Relaxed point defects in K2AsP2 (Fmmm)

Each is one defect in a periodic cell, named by the atoms that it adds and removes. Nearby atoms may have rearranged, and its site needn't be the most stable one. Unless it was free, the lattice is the bulk crystal's, which may come from another functional.

One K vacancy (As10K19P20, charge -1), relaxed in r2SCAN+rVV10:
49
Lattice="-8.696 4.7074 7.0725 -8.696 4.7074 -7.0725 -4.348 -9.4147 7.0725" pbc="T T T"
K -6.501 2.374 -3.553
K -10.86 2.355 -3.53
P -11.105 -0.01 -1.101
P -6.301 0.009 -1.059
P -10.625 4.661 -1.078
K -8.706 2.147 0.01
K -13.057 2.564 -0.041
K -13.016 6.844 -0.043
K -12.992 -2.549 0.07
K -8.745 -2.158 0.064
P -10.64 -4.769 1.034
P -11.089 0.059 1.036
P -6.303 -0.012 1.083
P -2.39 -0.003 1.086
P -14.99 0.058 1.061
P -15.418 4.67 1.066
P -10.664 4.738 1.067
As -8.707 -4.706 2.222
As -13.022 -0.008 2.227
As -4.348 0.003 2.267
As -17.369 4.724 2.266
As -8.714 4.693 2.267
K -15.09 -2.352 3.537
K -6.641 -2.372 3.537
K -10.884 2.329 3.529
K -15.217 2.355 3.53
K -6.528 2.351 3.545
As -13.007 -4.711 4.825
As -4.37 -4.685 4.789
As -17.363 -0.023 4.782
As -8.726 -0.004 4.827
As -13.039 4.705 4.835
P -11.078 -4.767 6.021
P -6.321 -4.752 5.991
P -19.322 0.005 5.969
P -15.413 0.041 5.983
P -6.759 0.045 5.994
P -10.655 0.064 6.023
P -11.084 4.713 6.017
K -8.746 -2.553 6.995
K -12.993 -2.156 6.982
K -8.682 -6.849 7.099
K -13.053 2.143 7.099
K -8.682 2.563 7.084
P -15.436 -0.061 8.126
P -11.101 -4.721 8.16
P -10.635 0.01 8.161
K -10.868 -2.357 10.598
K -15.209 -2.349 10.598

One As vacancy (As9K20P20, charge +1, atomic moments summing to 0.9 μB), relaxed in r2SCAN+rVV10:
49
Lattice="-8.696 4.7074 7.0725 -8.696 4.7074 -7.0725 -4.348 -9.4147 7.0725" pbc="T T T"
K -10.862 2.355 -3.524
K -6.529 2.355 -3.51
P -9.755 4.67 -1.295
P -11.129 0.002 -1.048
P -6.26 0.017 -1.045
K -13.056 -2.555 0
K -8.706 -2.152 0.017
K -13.047 2.553 0.043
K -13.073 6.873 0.03
K -8.695 1.91 0.097
P -10.494 4.805 0.727
P -10.674 -4.707 1.094
P -15.023 -0.004 1.095
P -11.125 -0.021 1.097
P -6.263 -0.016 1.101
P -2.363 -0.009 1.099
P -15.419 4.711 1.092
As -8.714 4.603 2.153
As -8.729 -4.712 2.289
As -13.074 -0.015 2.284
As -4.313 0.016 2.284
As -17.366 4.715 2.288
K -6.518 -2.358 3.537
K -6.524 2.356 3.549
K -15.203 -2.372 3.568
K -10.879 -2.371 3.557
K -10.878 2.332 3.564
K -15.222 2.356 3.582
As -4.376 -4.696 4.827
As -17.426 -0.014 4.838
As -8.66 -0.018 4.831
As -13.01 4.714 4.834
P -11.925 -4.738 5.809
P -6.32 -4.703 6.026
P -19.376 0.01 6.025
P -15.474 -0.002 6.019
P -10.612 -0.01 6.016
P -6.711 -0.008 6.022
P -11.068 4.717 6.032
K -8.695 -6.85 7.102
K -8.672 -2.544 7.111
K -13.042 -1.912 7.145
K -13.035 2.156 7.094
K -8.683 2.555 7.065
P -11.243 -4.609 7.851
P -15.483 0.007 8.165
P -10.609 0.022 8.16
K -15.198 -2.377 10.599
K -10.892 -2.366 10.609

One As vacancy (As9K20P20, charge -1), loosely relaxed in r2SCAN+rVV10:
49
Lattice="-8.696 4.7074 7.0725 -8.696 4.7074 -7.0725 -4.348 -9.4147 7.0725" pbc="T T T"
K -10.922 2.436 -3.45
K -6.456 2.418 -3.48
P -6.313 0 -1.081
P -10.903 4.721 -1.115
P -11.035 -0.013 -1.041
K -8.695 2.368 -0.236
K -13.024 -2.564 0.003
K -8.681 -2.149 0.018
K -13.054 2.569 0.046
K -13.072 6.833 0.014
P -10.718 4.701 0.997
P -10.631 -4.696 1.107
P -14.963 -0.029 1.092
P -11.04 -0.009 1.102
P -6.349 0.036 1.057
P -2.414 -0.01 1.106
P -15.472 4.733 1.091
As -8.695 4.705 2.1
As -8.647 -4.713 2.246
As -4.399 0 2.247
As -13.007 -0.065 2.278
As -17.43 4.772 2.276
K -15.216 2.355 3.523
K -10.848 2.401 3.49
K -6.559 2.415 3.518
K -15.287 -2.424 3.593
K -10.816 -2.435 3.622
K -6.522 -2.356 3.579
As -17.395 0.017 4.84
As -8.747 0.013 4.849
As -13.035 4.693 4.841
As -4.293 -4.721 4.852
P -10.835 -4.721 5.957
P -6.259 -4.722 6.016
P -19.342 0.012 6.037
P -15.425 -0.007 5.995
P -10.702 0.014 6.028
P -6.783 0.015 6.015
P -11.086 4.689 6.037
K -13.043 -2.371 6.838
K -8.666 -6.835 7.085
K -8.684 -2.569 7.116
K -13.059 2.147 7.088
K -8.714 2.563 7.076
P -11.018 -4.706 8.07
P -15.39 -0.033 8.133
P -10.7 0.006 8.172
K -15.173 -2.412 10.591
K -10.89 -2.404 10.563

One As vacancy (As9K20P20, charge +2, atomic moments summing to 0.4 μB), relaxed in r2SCAN+rVV10:
49
Lattice="-8.696 4.7074 7.0725 -8.696 4.7074 -7.0725 -4.348 -9.4147 7.0725" pbc="T T T"
K -10.88 2.328 -3.572
K -6.511 2.332 -3.545
P -9.727 4.689 -1.277
P -6.256 0.046 -1.047
P -11.123 0.056 -1.044
K -13.044 -2.551 0
K -8.695 -2.153 0.013
K -13.084 2.55 0.041
K -13.092 6.874 0.027
K -8.683 1.858 0.14
P -10.494 4.708 0.703
P -10.684 -4.712 1.086
P -15.016 -0.006 1.089
P -11.136 0.013 1.095
P -6.248 -0.002 1.098
P -2.358 -0.013 1.093
P -15.417 4.708 1.082
As -8.708 4.71 2.15
As -8.744 -4.718 2.287
As -13.078 0.012 2.294
As -4.302 0.02 2.286
As -17.358 4.697 2.282
K -6.518 -2.359 3.519
K -15.221 -2.339 3.528
K -10.86 -2.336 3.499
K -10.889 2.324 3.608
K -6.519 2.341 3.57
K -15.22 2.358 3.608
As -4.375 -4.678 4.836
As -17.433 -0.026 4.837
As -8.665 -0.034 4.825
As -13.003 4.723 4.837
P -11.964 -4.71 5.821
P -6.322 -4.694 6.028
P -10.612 -0.053 6.019
P -19.383 0.005 6.02
P -15.479 -0.027 6.02
P -6.72 -0.012 6.021
P -11.057 4.718 6.027
K -8.651 -6.873 7.105
K -8.653 -2.551 7.107
K -13.045 2.152 7.087
K -8.695 2.549 7.063
K -13.056 -1.862 7.182
P -11.241 -4.694 7.815
P -15.498 -0.018 8.165
P -10.604 -0.023 8.158
K -15.228 -2.334 10.646
K -10.856 -2.323 10.673

One P vacancy (As10K20P19, charge +1, atomic moments summing to 0.9 μB), loosely relaxed in r2SCAN+rVV10:
49
Lattice="-8.696 4.7074 7.0725 -8.696 4.7074 -7.0725 -4.348 -9.4147 7.0725" pbc="T T T"
K -6.519 2.316 -3.566
K -10.851 2.364 -3.516
P -11.146 -0.001 -1.073
P -6.294 0.033 -1.053
P -10.335 4.7 -1.108
K -13.08 -2.554 -0.009
K -8.729 -2.148 -0.003
K -13.051 2.563 0
K -13.05 6.849 -0.009
K -8.755 1.926 0.067
P -10.556 4.701 1.026
P -10.709 -4.719 1.07
P -15.042 -0.003 1.074
P -11.15 -0.02 1.071
P -6.282 -0.003 1.09
P -2.385 -0.018 1.092
P -15.432 4.712 1.067
As -17.387 4.692 2.248
As -8.762 -4.712 2.26
As -13.094 0.009 2.262
As -4.334 0.014 2.281
K -6.538 -2.353 3.523
K -10.876 -2.313 3.494
K -10.871 2.363 3.538
K -15.189 -2.371 3.575
K -6.535 2.343 3.553
K -15.226 2.365 3.562
As -4.401 -4.702 4.816
As -17.444 -0.012 4.813
As -8.698 -0.001 4.811
As -13.031 4.711 4.848
As -12.448 -4.7 5.399
P -6.35 -4.697 6.005
P -19.392 0.004 6.003
P -15.499 0.023 6.007
P -10.645 -0.03 6.006
P -6.748 -0.024 5.999
P -11.075 4.708 6.022
K -8.68 -6.871 7.101
K -8.696 -2.549 7.086
K -13.109 -1.92 7.138
K -13.056 2.157 7.085
K -8.71 2.546 7.058
P -11.353 -4.719 7.416
P -10.649 0.018 8.15
P -15.507 0.014 8.154
As -12.856 -4.695 9.141
K -15.218 -2.371 10.599
K -10.882 -2.33 10.63

One P vacancy (As10K20P19, charge +3), loosely relaxed in r2SCAN+rVV10:
49
Lattice="-8.696 4.7074 7.0725 -8.696 4.7074 -7.0725 -4.348 -9.4147 7.0725" pbc="T T T"
K -10.897 2.347 -3.578
K -6.495 2.292 -3.597
P -6.279 -0.008 -1.079
P -11.172 0.078 -1.055
P -10.181 4.679 -1.101
K -13.072 -2.552 -0.024
K -8.731 -2.131 -0.006
K -13.095 2.574 0.029
K -13.095 6.851 -0.042
K -8.742 1.86 0.093
P -6.27 0.064 1.045
P -10.544 4.747 0.968
P -10.719 -4.728 1.06
P -15.049 -0.024 1.063
P -11.177 0.004 1.073
P -2.378 0.024 1.072
P -15.44 4.707 1.055
As -8.769 -4.716 2.251
As -13.119 0.006 2.274
As -4.339 0.014 2.251
As -17.377 4.703 2.259
K -15.25 -2.345 3.542
K -10.864 -2.311 3.461
K -6.549 -2.345 3.503
K -6.525 2.338 3.548
K -10.913 2.308 3.586
K -15.239 2.358 3.563
As -4.409 -4.675 4.808
As -17.463 -0.005 4.796
As -8.698 -0.026 4.806
As -13.014 4.712 4.805
As -12.299 -4.733 5.567
P -6.352 -4.685 6.012
P -10.634 -0.063 6.011
P -19.391 0.016 6.009
P -15.513 0.006 5.998
P -6.749 -0.019 5.998
P -11.09 4.688 6.022
K -8.68 -6.856 7.037
K -8.714 2.542 7.05
K -8.698 -2.561 7.109
K -13.064 2.128 7.08
K -13.081 -1.867 7.157
P -11.302 -4.76 7.604
P -15.525 -0.037 8.128
P -10.63 0.001 8.145
As -12.935 -4.693 9.171
K -15.246 -2.327 10.618
K -10.857 -2.286 10.66

One P vacancy (As10K20P19, charge -1), loosely relaxed in r2SCAN+rVV10:
49
Lattice="-8.696 4.7074 7.0725 -8.696 4.7074 -7.0725 -4.348 -9.4147 7.0725" pbc="T T T"
K -10.9 2.404 -3.551
K -6.652 2.43 -3.562
As -8.815 4.72 -2.501
P -11.068 0.03 -1.067
P -6.37 0.036 -1.088
P -10.618 4.714 -1.118
K -8.54 2.352 -0.084
K -13.051 -2.564 0.028
K -8.694 -2.166 0.025
K -13.017 2.605 0.005
K -13.016 6.819 0.026
P -2.447 0.006 0.992
P -10.52 4.71 1.012
P -10.642 -4.723 1.07
P -14.976 0.021 1.088
P -11.06 0.045 1.072
P -6.337 -0.018 1.058
P -15.457 4.708 1.083
As -4.375 -0.027 2.217
As -17.427 4.718 2.236
As -8.691 -4.726 2.271
As -13.015 0.039 2.259
K -15.248 -2.382 3.512
K -10.975 -2.42 3.523
K -6.521 -2.364 3.543
K -15.245 2.347 3.546
K -10.822 2.405 3.507
K -6.503 2.342 3.568
As -17.341 -0.019 4.846
As -8.716 -0.049 4.815
As -13.13 4.764 4.768
As -4.346 -4.702 4.852
P -11.167 4.721 5.929
P -6.311 -4.7 6.018
P -19.312 -0.007 6.005
P -10.67 -0.044 6.001
P -6.773 -0.035 6.016
P -15.4 -0.038 6.07
K -12.887 -2.345 6.999
K -13.068 2.15 7.021
K -8.749 -6.813 7.127
K -8.724 2.573 7.06
K -8.741 -2.602 7.16
P -10.692 0.036 8.143
P -15.395 -0.049 8.209
P -10.89 -4.713 8.424
As -12.934 -4.711 9.358
K -15.165 -2.403 10.598
K -10.865 -2.36 10.644

One interstitial K atom (As10K21P20, charge +1), loosely relaxed in r2SCAN+rVV10:
51
Lattice="-8.696 4.7074 7.0725 -8.696 4.7074 -7.0725 -4.348 -9.4147 7.0725" pbc="T T T"
K -10.992 2.339 -3.572
K -6.487 2.392 -3.576
P -11.174 -0.028 -1.112
P -10.687 4.758 -1.076
P -6.351 -0.102 -1.001
K -8.749 2.071 -0.725
K -13.09 -2.618 0.001
K -8.716 -2.199 0.039
K -13.109 2.515 -0.047
K -13.012 6.833 0.096
P -11.183 -0.175 1.023
P -10.671 4.413 1.044
P -10.648 -4.692 1.122
P -15.065 -0.057 1.065
P -6.295 -0.02 1.132
P -2.416 0.043 1.107
P -15.462 4.642 1.149
As -13.11 0.02 2.227
K -8.792 1.433 2.192
As -8.695 -4.725 2.304
As -4.349 -0.04 2.307
As -8.752 4.671 2.263
As -17.421 4.771 2.321
K -10.924 -2.354 3.571
K -6.557 -2.377 3.599
K -15.208 -2.311 3.557
K -15.292 2.361 3.574
K -11.311 2.382 3.733
K -6.2 2.404 3.728
As -4.432 -4.814 4.789
As -13.092 -4.644 4.777
As -17.342 0.054 4.897
As -13.121 4.801 4.887
As -8.74 -0.127 4.957
P -11.155 -4.66 6.005
P -6.362 -4.692 6.003
P -11.158 4.678 6.046
P -19.312 -0.026 6.059
P -15.4 -0.043 6.08
P -10.7 0.055 6.1
P -6.772 0.054 6.087
K -8.731 -6.861 7.095
K -8.718 2.573 7.099
K -8.765 -2.616 7.179
K -13.068 -2.193 7.155
K -13.078 2.128 7.171
P -11.179 -4.992 8.124
P -10.69 -0.09 8.237
P -15.423 0.001 8.221
K -15.244 -2.427 10.607
K -10.9 -2.446 10.628

One interstitial As atom (As11K20P20, charge +1), loosely relaxed in r2SCAN+rVV10:
51
Lattice="-8.696 4.7074 7.0725 -8.696 4.7074 -7.0725 -4.348 -9.4147 7.0725" pbc="T T T"
K -11.144 2.345 -3.565
K -6.52 2.43 -3.519
As -8.696 4.697 -2.305
P -6.244 -0.02 -1.138
P -10.639 4.745 -1.116
P -11.138 -0.065 -0.98
K -8.749 -2.095 -0.05
K -8.676 2.126 -0.123
K -13.01 6.837 0.001
K -13.042 2.59 0.114
K -13.021 -2.554 0.154
P -2.432 -0.029 0.949
P -10.633 -4.672 1.029
P -6.163 -0.508 0.972
P -10.621 4.711 1.022
P -11.052 0.112 1.149
P -15.451 4.858 1.209
P -14.966 0.07 1.288
As -5.364 -2.65 1.647
As -8.668 -4.639 2.196
As -4.312 0.166 2.203
As -12.967 0.016 2.408
As -17.433 4.725 2.351
K -10.637 2.427 3.43
K -10.822 -2.305 3.548
K -6.518 2.315 3.488
K -15.306 2.436 3.522
K -15.223 -2.339 3.566
K -7.058 -2.563 4.228
As -12.973 4.829 4.688
As -17.48 0.061 4.776
As -8.619 0.177 4.926
As -4.424 -4.687 4.982
P -11.083 -4.612 5.941
P -15.476 -0.005 5.906
K -12.844 1.89 5.927
P -11.089 4.864 5.929
P -19.363 -0.094 6.003
P -10.538 -0.206 6.063
P -6.691 0.03 6.145
P -6.304 -4.908 6.246
K -8.757 -6.806 7.026
K -13.046 -2.119 7.028
K -8.722 2.578 7.188
K -8.687 -2.569 7.316
P -11.077 -4.784 8.077
P -15.393 0.21 8.051
P -10.649 0.039 8.18
As -13.014 -4.634 9.271
K -15.152 -2.226 10.527
K -10.992 -2.293 10.615

One interstitial As atom (As11K20P20, charge -1), loosely relaxed in r2SCAN+rVV10:
51
Lattice="-8.696 4.7074 7.0725 -8.696 4.7074 -7.0725 -4.348 -9.4147 7.0725" pbc="T T T"
K -10.897 2.329 -3.471
K -6.506 2.373 -3.464
P -11.193 -0.107 -1.122
P -10.654 4.729 -1.067
P -6.289 -0.022 -1.001
K -8.698 -2.209 -0.146
K -8.654 2.206 -0.097
K -13.172 2.648 -0.055
K -13.033 -2.549 -0.016
K -13.065 6.84 -0.001
P -10.676 -4.739 1.041
P -11.296 0.457 0.956
P -6.206 -0.041 1.142
P -2.289 0.01 1.093
P -15.098 0.057 1.076
P -10.677 4.731 1.07
P -15.413 4.695 1.335
As -9.434 -0.029 2.063
As -8.724 -4.739 2.211
As -13.13 -0.119 2.234
As -4.233 -0.03 2.281
As -17.42 4.704 2.424
K -6.699 -2.316 3.497
K -6.691 2.249 3.51
K -15.25 -2.385 3.561
K -10.912 -2.391 3.587
K -15.171 2.303 3.598
K -10.887 2.411 3.624
As -13.048 -4.681 4.816
As -4.477 -4.627 4.79
As -17.434 -0.092 4.778
As -13.043 4.711 4.875
As -8.64 -0.019 5.007
P -11.095 -4.675 6.02
P -6.393 -4.749 6.02
P -19.386 -0.043 5.969
P -15.471 -0.032 5.969
P -11.052 4.751 6.025
P -10.649 0.017 6.092
P -6.73 0.038 6.269
K -8.724 -6.88 7.136
K -13.04 -2.128 7.071
K -13.019 2.14 7.122
K -8.726 -2.519 7.202
K -8.704 2.523 7.207
P -15.464 -0.048 8.111
P -11.101 -4.696 8.166
P -10.667 -0.017 8.236
As -13.074 -4.665 9.308
K -15.265 -2.355 10.611
K -10.913 -2.371 10.623

One interstitial As atom (As11K20P20, charge -3), loosely relaxed in r2SCAN+rVV10:
51
Lattice="-8.696 4.7074 7.0725 -8.696 4.7074 -7.0725 -4.348 -9.4147 7.0725" pbc="T T T"
K -11.017 2.396 -3.719
K -6.629 2.258 -3.491
P -6.398 -0.28 -1.261
P -11.052 -0.076 -1.125
P -10.652 4.759 -1.047
K -8.744 2.23 -0.172
K -12.867 -2.563 -0.082
K -13.008 2.622 -0.099
K -13.103 6.734 -0.13
K -8.649 -2.192 0.045
P -6.689 0.269 0.806
P -10.71 -4.675 0.99
P -10.99 0.172 1.008
P -1.975 0.268 1.037
P -14.914 0.231 1.114
P -15.542 4.72 1.073
P -10.579 4.709 1.104
As -8.806 -5.078 2.196
As -12.919 0.06 2.209
As -17.514 4.643 2.241
As -5.449 -0.988 2.313
As -8.606 4.653 2.273
As -3.631 0.494 2.638
K -10.894 -2.421 3.421
K -6.412 2.124 3.425
K -15.146 2.409 3.518
K -14.906 -2.023 3.617
K -10.864 2.44 3.569
K -7.095 -2.891 3.921
As -4.353 -4.661 4.834
As -13.083 -4.646 4.77
As -8.752 -0.084 4.761
As -17.37 0.091 4.793
As -13.01 5.014 4.799
P -11.112 -4.666 5.946
P -19.353 -0.236 5.918
P -10.696 -0.177 5.953
P -6.827 -0.196 6.007
P -6.241 -4.976 6.122
P -15.481 -0.161 6.073
P -11.113 4.353 6.058
K -13.134 2.069 6.858
K -8.727 2.49 7.003
K -13.081 -2.181 7.146
K -8.696 -6.977 7.183
K -8.738 -2.605 7.167
P -11.055 -4.692 8.099
P -10.744 -0.013 8.092
P -15.51 0.008 8.201
K -10.88 -2.395 10.644
K -15.163 -2.465 10.668

One interstitial As atom (As11K20P20, charge -2, atomic moments summing to 0.5 μB), loosely relaxed in r2SCAN+rVV10:
51
Lattice="-8.696 4.7074 7.0725 -8.696 4.7074 -7.0725 -4.348 -9.4147 7.0725" pbc="T T T"
K -11.061 2.389 -3.651
K -6.61 2.247 -3.492
P -6.415 -0.276 -1.238
P -11.068 -0.082 -1.122
P -10.651 4.764 -1.073
K -8.779 2.23 -0.198
K -13.024 2.589 -0.074
K -13.099 6.743 -0.134
K -12.931 -2.577 -0.031
K -8.667 -2.194 0.068
P -6.721 0.311 0.809
P -10.7 -4.709 0.993
P -11.012 0.121 1.011
P -2.026 0.062 1.041
P -14.927 0.115 1.12
P -15.53 4.7 1.087
P -10.59 4.708 1.07
As -8.8 -5.03 2.198
As -12.931 0.059 2.223
As -5.483 -0.928 2.312
As -17.504 4.652 2.255
As -3.646 0.536 2.594
K -10.871 -2.397 3.448
K -6.422 2.185 3.416
K -15.154 2.376 3.52
K -10.829 2.416 3.535
K -14.878 -2.054 3.667
K -7.089 -2.876 3.93
As -13.063 -4.663 4.768
As -4.369 -4.709 4.843
As -8.723 -0.061 4.779
As -17.358 0.073 4.819
As -13.018 4.891 4.797
P -11.091 -4.671 5.941
P -19.351 -0.155 5.918
P -6.796 -0.179 6.018
P -10.679 -0.128 5.958
P -11.053 4.539 5.99
P -6.268 -4.979 6.106
P -15.458 -0.117 6.069
K -13.064 2.142 6.908
K -8.683 2.473 7.008
K -8.724 -6.978 7.128
K -13.053 -2.171 7.114
K -8.726 -2.602 7.164
P -11.062 -4.7 8.088
P -10.725 0.009 8.1
P -15.504 -0.032 8.192
As -12.971 -4.737 9.313
K -15.184 -2.451 10.626
K -10.884 -2.388 10.625

One interstitial P atom (As10K20P21, charge +1), loosely relaxed in r2SCAN+rVV10:
51
Lattice="-8.696 4.7074 7.0725 -8.696 4.7074 -7.0725 -4.348 -9.4147 7.0725" pbc="T T T"
K -10.841 2.346 -3.459
K -6.528 2.426 -3.504
As -8.834 4.752 -2.184
P -11.145 0.054 -1.076
P -10.802 4.933 -1.023
P -7.037 0.892 -0.628
K -8.804 -2.122 -0.08
K -12.982 -2.538 -0.019
K -13.09 2.554 0.022
K -13.148 6.929 0.057
K -9.319 2.453 0.182
P -6.215 -0.389 0.891
P -15.032 -0.16 1.044
P -10.72 -4.702 1.092
P -11.134 -0.063 1.064
P -2.316 -0.039 1.072
P -15.402 4.609 1.112
P -10.837 4.919 1.136
As -13.085 -0.021 2.23
As -4.321 0.036 2.153
As -8.759 -4.588 2.253
As -17.334 4.707 2.318
K -15.36 2.124 3.351
K -10.834 2.243 3.509
K -6.531 -2.366 3.58
K -15.258 -2.306 3.583
K -10.945 -2.346 3.579
K -6.579 2.362 3.551
As -4.384 -4.717 4.808
As -17.458 -0.045 4.833
As -12.696 4.708 4.772
As -8.652 -0.074 4.855
P -14.596 3.93 5.807
P -6.335 -4.704 5.991
P -19.409 0.014 6.015
P -15.511 0.046 6.013
P -10.589 0.019 6.05
P -6.709 -0.005 6.045
P -11.244 -4.635 6.078
P -10.868 4.641 6.088
K -8.763 -6.788 7.022
K -8.733 -2.627 7.086
K -13.1 -2.088 7.108
K -8.579 2.474 7.131
K -12.894 1.83 7.252
P -15.508 0.055 8.144
P -11.258 -4.763 8.204
P -10.573 -0.109 8.19
As -13.212 -4.577 9.391
K -10.913 -2.368 10.625
K -15.249 -2.184 10.565

One interstitial P atom (As10K20P21, charge -1), relaxed in r2SCAN+rVV10:
51
Lattice="-8.696 4.7074 7.0725 -8.696 4.7074 -7.0725 -4.348 -9.4147 7.0725" pbc="T T T"
K -10.869 2.319 -3.515
K -6.46 2.364 -3.504
P -11.148 -0.119 -1.166
P -6.232 -0.003 -1.051
P -10.624 4.755 -1.131
K -8.663 -2.183 -0.159
K -13.009 -2.543 -0.055
K -8.615 2.189 -0.132
K -13.131 2.632 -0.103
K -13.027 6.834 -0.048
P -11.223 0.45 0.925
P -10.64 -4.668 1.009
P -15.053 0.068 1.027
P -10.636 4.691 1.006
P -6.166 -0.047 1.089
P -2.26 -0.012 1.057
P -15.376 4.695 1.266
P -9.482 -0.021 1.96
As -8.688 -4.785 2.176
As -13.087 -0.11 2.186
As -4.206 -0.009 2.244
As -17.374 4.69 2.373
K -15.21 -2.365 3.504
K -10.866 -2.35 3.532
K -6.679 -2.302 3.456
K -6.661 2.258 3.451
K -15.125 2.301 3.557
K -10.821 2.39 3.573
As -4.43 -4.639 4.746
As -17.399 -0.035 4.74
As -13.011 -4.708 4.768
As -12.983 4.689 4.831
As -8.618 -0.005 4.953
P -19.343 -0.104 5.941
P -15.444 -0.079 5.938
P -6.357 -4.732 5.968
P -11.053 -4.639 5.959
P -11.003 4.759 5.988
P -10.613 0.02 6.064
P -6.704 0.028 6.2
K -13.012 -2.123 7.02
K -8.675 -6.871 7.083
K -8.692 -2.526 7.146
K -12.977 2.14 7.086
K -8.656 2.523 7.17
P -11.075 -4.728 8.103
P -15.428 0.023 8.077
P -10.626 -0.019 8.206
As -13.041 -4.642 9.258
K -15.216 -2.359 10.556
K -10.875 -2.389 10.577

One interstitial P atom (As10K20P21, charge -3), relaxed in r2SCAN+rVV10:
51
Lattice="-8.696 4.7074 7.0725 -8.696 4.7074 -7.0725 -4.348 -9.4147 7.0725" pbc="T T T"
K -10.875 2.333 -3.481
K -6.527 2.264 -3.429
P -10.525 4.701 -1.149
P -11.07 0 -0.995
P -6.419 -0.017 -0.834
K -13.02 -2.547 0.094
K -8.712 -2.184 0.107
K -8.672 2.186 0.054
K -13.038 2.605 0.141
K -13.044 6.795 0.132
P -15.529 4.692 0.985
P -10.544 4.721 0.99
P -10.647 -4.725 1.158
P -15.018 0.012 1.156
P -11.084 0.019 1.154
P -6.507 -0.017 1.286
P -2.192 -0.014 1.272
As -8.672 -4.749 2.332
As -13.057 -0.002 2.33
As -17.453 4.656 2.276
As -4.347 -0.011 2.38
As -13.052 4.705 3.038
K -15.257 -2.367 3.59
K -10.862 -2.365 3.563
K -6.484 -2.367 3.592
K -10.888 2.425 3.641
K -6.504 2.352 3.584
K -15.218 2.396 3.681
As -12.933 -4.718 4.727
As -8.809 0.008 4.723
As -4.347 -4.71 4.902
As -17.397 -0.005 4.906
P -13.051 4.675 5.288
P -6.864 -0.018 5.916
P -11.017 -4.721 6.019
P -10.72 -0.017 6.021
P -6.319 -4.715 6.09
P -19.366 -0.042 6.082
P -15.42 -0.042 6.088
P -10.985 4.71 6.224
K -8.715 -2.537 7.057
K -13.013 -2.186 7.067
K -8.727 2.506 7.119
K -8.704 -6.969 7.278
K -13.033 2.219 7.282
P -11.012 -4.686 8.181
P -15.41 -0.019 8.227
P -10.712 -0.03 8.185
As -12.964 -4.688 9.349
K -15.206 -2.425 10.743
K -10.869 -2.369 10.678

One interstitial P atom (As10K20P21, charge -2, atomic moments summing to 0.5 μB), loosely relaxed in r2SCAN+rVV10:
51
Lattice="-8.696 4.7074 7.0725 -8.696 4.7074 -7.0725 -4.348 -9.4147 7.0725" pbc="T T T"
K -10.848 2.31 -3.48
K -6.527 2.287 -3.435
P -10.52 4.692 -1.178
P -11.074 -0.012 -1.004
P -6.337 -0.003 -0.838
K -13.039 -2.565 0.094
K -8.693 -2.164 0.1
K -8.659 2.164 0.051
K -13.036 2.606 0.129
K -13.043 6.802 0.121
P -15.499 4.704 0.947
P -10.572 4.718 0.953
P -15 0.009 1.148
P -11.085 0.01 1.14
P -10.652 -4.711 1.151
P -6.428 -0.034 1.301
P -2.263 -0.032 1.292
As -17.393 4.659 2.249
As -8.694 -4.731 2.334
As -13.044 -0.02 2.322
As -4.344 0.015 2.443
As -13.061 4.715 3.099
K -10.861 -2.361 3.572
K -6.505 -2.378 3.605
K -15.231 -2.349 3.605
K -10.898 2.405 3.621
K -6.531 2.379 3.585
K -15.211 2.367 3.66
As -12.905 -4.72 4.743
As -8.837 0.018 4.741
As -4.349 -4.716 4.905
As -17.392 0.006 4.907
P -13.049 4.598 5.308
P -6.868 -0.001 5.887
P -11.003 -4.729 6.033
P -10.734 -0.006 6.038
P -6.317 -4.722 6.079
P -19.357 -0.029 6.078
P -15.427 -0.031 6.087
P -11.065 4.721 6.226
K -8.709 -2.539 7.057
K -13.023 -2.178 7.07
K -8.73 2.524 7.117
K -8.698 -6.935 7.276
K -13.042 2.18 7.331
P -11.044 -4.684 8.193
P -15.437 -0.018 8.228
P -10.682 -0.031 8.199
As -13.025 -4.693 9.323
K -15.209 -2.41 10.729
K -10.866 -2.368 10.66

K in place of one As atom (As9K21P20, charge +2), loosely relaxed in r2SCAN+rVV10:
50
Lattice="-8.696 4.7074 7.0725 -8.696 4.7074 -7.0725 -4.348 -9.4147 7.0725" pbc="T T T"
K -11.197 2.188 -3.592
K -6.17 2.16 -3.541
P -10.866 4.695 -1.215
P -11.103 0.028 -1.034
P -6.225 0.009 -1.032
K -8.66 2.153 -0.228
K -13.015 -2.536 0.036
K -13.107 2.565 0.044
K -13.104 6.851 0.022
K -8.68 -2.116 0.067
P -10.707 4.653 0.837
P -14.969 0.009 1.137
P -11.061 0.104 1.09
P -6.323 0.051 1.095
P -15.469 4.699 1.13
P -10.635 -4.708 1.23
P -2.414 -0.001 1.227
As -8.631 -4.76 2.338
As -13 -0.042 2.311
As -4.413 0.054 2.345
As -17.43 4.752 2.318
K -13.044 -4.697 3.453
K -15.569 -2.16 3.528
K -10.537 -2.183 3.476
K -6.519 -2.355 3.586
K -15.215 2.356 3.615
K -10.825 2.419 3.553
K -6.6 2.46 3.556
As -4.377 -4.749 4.874
As -8.661 0.047 4.88
As -17.505 0.08 4.937
As -12.925 4.63 4.942
P -10.869 -4.684 5.855
P -15.513 -0.01 6.045
P -10.64 -0.024 6.032
P -6.297 -4.739 6.085
P -6.734 0.034 6.078
P -19.414 -0.007 6.165
P -11.011 4.719 6.163
K -13.073 -2.156 6.829
K -8.634 -6.848 7.091
K -8.624 -2.562 7.117
K -13.056 2.117 7.138
K -8.722 2.539 7.111
P -11.024 -4.66 7.909
P -15.41 -0.053 8.17
P -10.664 -0.105 8.156
As -13.04 -4.691 9.014
K -15.134 -2.453 10.634
K -10.908 -2.407 10.631
